Relaxed point defects in GaIn3N4 (I-42m)

Each is one defect in a periodic cell, named by the atoms that it adds and removes. Nearby atoms may have rearranged, and its site needn't be the most stable one. Unless it was free, the lattice is the bulk crystal's, which may come from another functional.

One Ga vacancy (Ga9In30N40), relaxed in r2SCAN:
79
Lattice="4.8766 0 9.7089 -9.7531 4.8766 0 -19.5062 -4.8766 -9.7089" pbc="T T T"
N -19.218 -4.616 -9.284
N -25.49 -1.153 -8.561
In -19.645 -2.324 -7.135
In -26.678 -0.145 -7.138
N -15.925 -3.569 -5.987
N -23.065 -1.325 -6.001
N -18.187 -1.323 -5.995
N -20.824 1.304 -5.985
Ga -17.074 -2.458 -4.831
Ga -12.196 -2.429 -4.848
In -24.348 -0.019 -4.82
In -19.509 0.017 -4.836
N -20.79 -1.343 -3.764
N -18.216 -3.601 -3.736
N -13.307 -3.566 -3.713
N -15.94 -1.3 -3.741
N -11.067 -1.295 -3.704
N -18.192 1.292 -3.702
In -9.728 -2.425 -2.45
In -19.504 -2.458 -2.431
In -14.646 -2.457 -2.432
In -21.94 -0.033 -2.441
In -17.066 -0.03 -2.417
In -12.191 0.05 -2.446
In -14.624 2.433 -2.401
N -15.849 -3.651 -1.21
N -13.506 -1.114 -1.151
N -18.408 -1.125 -1.134
N -8.632 -1.115 -1.132
N -20.632 1.131 -1.148
N -15.769 1.119 -1.131
N -5.969 1.092 -1.129
N -10.902 1.163 -1.11
N -13.457 3.706 -1.102
In -12.044 -2.281 -0.162
In -17.085 -2.458 -0.018
In -7.318 -2.432 -0.004
Ga -19.505 0.002 0.002
Ga -14.635 0.005 0.008
Ga -9.739 0.04 -0.002
Ga -4.858 -0.033 0.006
In -7.3 2.416 -0.018
In -12.16 2.458 0.094
N -13.599 -3.864 0.897
N -15.767 -1.142 1.141
N -6.026 -1.126 1.147
N -18.383 1.138 1.136
N -10.871 -1.109 1.158
N -13.521 1.117 1.155
N -3.697 1.059 1.156
N -8.663 1.178 1.158
In -2.381 -0.175 2.347
In -9.906 2.494 2.337
In -9.74 -2.433 2.434
In -17.091 0.018 2.431
In -12.204 0.009 2.437
In -7.341 0.022 2.422
In -14.653 2.437 2.435
In -4.823 2.375 2.425
N -8.445 -1.3 3.716
N -3.583 -1.331 3.73
N -1.341 1.212 3.664
N -11.072 1.304 3.72
N -6.19 1.308 3.703
N -8.519 3.532 3.661
In -9.763 0.005 4.842
In -4.878 -0.005 4.84
Ga -7.33 2.414 4.843
In -0.013 -0.029 4.866
Ga -12.195 2.427 4.867
Ga -2.458 2.401 4.854
N -1.31 -1.325 6.014
N -8.466 1.316 5.983
N -3.581 1.282 5.981
N -6.204 3.557 5.965
In -2.435 0.01 7.285
In 2.458 -0.005 7.301
In -4.869 2.461 7.292
N -3.625 3.644 8.493
